Relaxed structures from a DFT study of the reaction AlCl2* → AlCl* + Cl* (decomposition of an adsorbed fragment; the group's Cl moves to a surface Si atom that is two bonds from its site, and its Al atom bonds to a surface Si atom that is three or more bonds from its site) at the two atoms of one dimer (Si-AlCl2 and Si-Cl) on otherwise clean Si(001)-2×1

They can include metastable forms and reference structures, such as a clean host or a free molecule. Learned potentials proposed many of the starting structures, and made any amorphous part.

A slab (AlCl3H32Si112), relaxed in r2SCAN+rVV10 with the first 64 atoms held:
148
Lattice="15.3748 0 0 0 15.3748 0 0 0 25" pbc="T T F"
H 1.922 0.789 6
H 5.766 0.789 6
H 9.609 0.789 6
H 13.453 0.789 6
H 1.922 3.055 6
H 5.766 3.055 6
H 9.609 3.055 6
H 13.453 3.055 6
H 1.922 4.633 6
H 5.766 4.633 6
H 9.609 4.633 6
H 13.453 4.633 6
H 1.922 6.899 6
H 5.766 6.899 6
H 9.609 6.899 6
H 13.453 6.899 6
H 1.922 8.476 6
H 5.766 8.476 6
H 9.609 8.476 6
H 13.453 8.476 6
H 1.922 10.742 6
H 5.766 10.742 6
H 9.609 10.742 6
H 13.453 10.742 6
H 1.922 12.32 6
H 5.766 12.32 6
H 9.609 12.32 6
H 13.453 12.32 6
H 1.922 14.586 6
H 5.766 14.586 6
H 9.609 14.586 6
H 13.453 14.586 6
Si 1.922 1.922 6.968
Si 5.766 1.922 6.968
Si 9.609 1.922 6.968
Si 13.453 1.922 6.968
Si 1.922 5.766 6.968
Si 5.766 5.766 6.968
Si 9.609 5.766 6.968
Si 13.453 5.766 6.968
Si 1.922 9.609 6.968
Si 5.766 9.609 6.968
Si 9.609 9.609 6.968
Si 13.453 9.609 6.968
Si 1.922 13.453 6.968
Si 5.766 13.453 6.968
Si 9.609 13.453 6.968
Si 13.453 13.453 6.968
Si 0 1.922 8.327
Si 3.844 1.922 8.327
Si 7.687 1.922 8.327
Si 11.531 1.922 8.327
Si 0 5.766 8.327
Si 3.844 5.766 8.327
Si 7.687 5.766 8.327
Si 11.531 5.766 8.327
Si 0 9.609 8.327
Si 3.844 9.609 8.327
Si 7.687 9.609 8.327
Si 11.531 9.609 8.327
Si 0 13.453 8.327
Si 3.844 13.453 8.327
Si 7.687 13.453 8.327
Si 11.531 13.453 8.327
Si 3.9 0 9.686
Si 7.671 0.004 9.698
Si 11.572 0.006 9.701
Si 15.356 -0.001 9.688
Si 3.86 3.84 9.68
Si 7.643 3.839 9.677
Si 11.574 3.832 9.667
Si 15.343 3.841 9.687
Si 3.88 7.693 9.675
Si 7.653 7.69 9.668
Si 11.593 7.695 9.668
Si 15.351 7.69 9.671
Si 3.865 11.528 9.694
Si 7.638 11.531 9.69
Si 11.536 11.528 9.696
Si 15.325 11.531 9.69
Si 9.616 3.825 10.918
Si 1.926 7.689 10.943
Si 9.628 7.721 10.901
Si 9.622 0.015 10.998
Si 1.914 3.843 10.978
Si 1.902 11.533 10.97
Si 9.576 11.513 10.987
Si 1.947 15.371 10.95
Si 5.745 3.824 11.113
Si 13.446 3.824 11.122
Si 5.768 7.706 11.112
Si 13.476 7.696 11.121
Si 5.753 11.532 11.146
Si 13.423 11.539 11.133
Si 5.788 15.369 11.149
Si 13.472 15.368 11.144
Si 9.672 5.777 12.143
Si 1.926 1.912 12.282
Si 9.594 1.967 12.331
Si 1.91 5.789 12.283
Si 1.884 9.592 12.276
Si 9.55 9.573 12.309
Si 9.591 13.449 12.302
Si 1.92 13.459 12.287
Si 13.46 1.914 12.548
Si 5.762 5.763 12.462
Si 13.502 5.759 12.489
Si 13.452 9.615 12.527
Si 5.737 1.921 12.554
Si 5.789 9.609 12.552
Si 5.754 13.449 12.565
Si 13.446 13.45 12.554
Si 7.848 5.779 13.557
Si 11.468 5.801 13.669
Si 3.742 9.595 13.741
Si 3.729 1.792 13.823
Si 11.441 1.822 13.819
Si 0.107 2.006 13.799
Si 7.742 1.985 13.842
Si 0.104 5.69 13.79
Si 3.768 5.792 13.751
Si 11.419 9.567 13.764
Si 0.082 9.683 13.794
Si 7.773 13.333 13.83
Si 0.095 13.359 13.806
Si 11.42 13.54 13.817
Si 3.731 13.574 13.824
Si 7.784 9.627 13.879
Si 2.837 3.808 14.528
Si 2.807 11.572 14.527
Si 0.992 15.368 14.542
Si 10.716 3.857 14.649
Si 10.484 11.543 14.557
Si 8.663 15.346 14.582
Si 0.683 7.687 14.808
Si 10.75 7.636 14.948
Si 3.049 7.698 14.946
Si 8.385 3.965 15.004
Si 8.344 7.584 15.003
Si 0.624 3.845 15.207
Si 0.596 11.522 15.222
Si 10.888 15.369 15.232
Si 8.276 11.503 15.269
Si 3.211 15.371 15.296
Al 7.729 5.776 16.559
Cl 11.555 7.576 16.869
Cl 3.799 7.72 16.881
Cl 6.493 5.619 18.237

A slab (AlCl3H32Si112), relaxed in r2SCAN+rVV10 with the first 64 atoms held:
148
Lattice="15.3748 0 0 0 15.3748 0 0 0 25" pbc="T T F"
H 1.922 0.789 6
H 5.766 0.789 6
H 9.609 0.789 6
H 13.453 0.789 6
H 1.922 3.055 6
H 5.766 3.055 6
H 9.609 3.055 6
H 13.453 3.055 6
H 1.922 4.633 6
H 5.766 4.633 6
H 9.609 4.633 6
H 13.453 4.633 6
H 1.922 6.899 6
H 5.766 6.899 6
H 9.609 6.899 6
H 13.453 6.899 6
H 1.922 8.476 6
H 5.766 8.476 6
H 9.609 8.476 6
H 13.453 8.476 6
H 1.922 10.742 6
H 5.766 10.742 6
H 9.609 10.742 6
H 13.453 10.742 6
H 1.922 12.32 6
H 5.766 12.32 6
H 9.609 12.32 6
H 13.453 12.32 6
H 1.922 14.586 6
H 5.766 14.586 6
H 9.609 14.586 6
H 13.453 14.586 6
Si 1.922 1.922 6.968
Si 5.766 1.922 6.968
Si 9.609 1.922 6.968
Si 13.453 1.922 6.968
Si 1.922 5.766 6.968
Si 5.766 5.766 6.968
Si 9.609 5.766 6.968
Si 13.453 5.766 6.968
Si 1.922 9.609 6.968
Si 5.766 9.609 6.968
Si 9.609 9.609 6.968
Si 13.453 9.609 6.968
Si 1.922 13.453 6.968
Si 5.766 13.453 6.968
Si 9.609 13.453 6.968
Si 13.453 13.453 6.968
Si 0 1.922 8.327
Si 3.844 1.922 8.327
Si 7.687 1.922 8.327
Si 11.531 1.922 8.327
Si 0 5.766 8.327
Si 3.844 5.766 8.327
Si 7.687 5.766 8.327
Si 11.531 5.766 8.327
Si 0 9.609 8.327
Si 3.844 9.609 8.327
Si 7.687 9.609 8.327
Si 11.531 9.609 8.327
Si 0 13.453 8.327
Si 3.844 13.453 8.327
Si 7.687 13.453 8.327
Si 11.531 13.453 8.327
Si 3.906 0 9.685
Si 7.67 0.001 9.695
Si 11.571 0.006 9.7
Si 15.351 0 9.691
Si 3.863 3.839 9.681
Si 7.645 3.84 9.678
Si 11.572 3.833 9.67
Si 15.332 3.841 9.684
Si 3.888 7.693 9.673
Si 7.658 7.691 9.672
Si 11.593 7.696 9.67
Si 15.348 7.689 9.675
Si 3.867 11.53 9.694
Si 7.636 11.53 9.689
Si 11.536 11.527 9.696
Si 15.319 11.532 9.686
Si 1.951 -0.001 10.942
Si 9.613 3.821 10.921
Si 1.934 7.689 10.933
Si 9.632 7.708 10.908
Si 9.618 0.016 10.989
Si 1.908 3.847 10.96
Si 1.898 11.531 10.957
Si 9.574 11.509 10.982
Si 5.748 3.826 11.117
Si 13.444 3.831 11.13
Si 5.772 7.706 11.115
Si 13.473 7.691 11.13
Si 5.753 11.533 11.149
Si 13.424 11.536 11.136
Si 5.792 -0.001 11.153
Si 13.467 0.002 11.15
Si 9.679 5.77 12.156
Si 1.921 1.917 12.277
Si 9.606 1.953 12.324
Si 1.902 5.783 12.271
Si 1.875 9.596 12.265
Si 9.545 9.57 12.307
Si 9.594 13.447 12.292
Si 1.919 13.458 12.279
Si 5.771 5.765 12.471
Si 13.487 5.759 12.514
Si 13.454 9.614 12.535
Si 5.755 1.926 12.564
Si 13.439 1.922 12.563
Si 5.789 9.608 12.557
Si 5.76 13.453 12.568
Si 13.442 13.452 12.556
Si 7.858 5.774 13.568
Si 11.447 5.759 13.702
Si 3.732 9.589 13.739
Si 3.731 1.801 13.821
Si 11.409 1.871 13.826
Si 0.099 2.018 13.803
Si 0.113 5.696 13.794
Si 3.763 5.801 13.752
Si 11.415 9.563 13.767
Si 0.095 9.677 13.801
Si 7.784 13.344 13.83
Si 0.095 13.358 13.807
Si 11.416 13.548 13.822
Si 3.731 13.575 13.826
Si 7.764 2.008 13.857
Si 7.785 9.624 13.887
Si 0.988 0 14.549
Si 2.817 3.815 14.533
Si 2.797 11.57 14.535
Si 10.482 11.545 14.559
Si 8.692 15.362 14.578
Si 10.814 3.87 14.907
Si 10.754 7.628 14.945
Si 0.661 7.686 14.901
Si 8.427 3.98 15.019
Si 8.346 7.583 15.013
Si 3.043 7.699 14.962
Si 10.91 0.013 15.228
Si 0.606 3.853 15.225
Si 0.586 11.522 15.232
Si 3.212 0.002 15.291
Si 8.276 11.51 15.264
Al 7.718 5.763 16.569
Cl 11.565 7.603 16.865
Cl 3.836 7.728 16.879
Cl 6.5 5.648 18.266
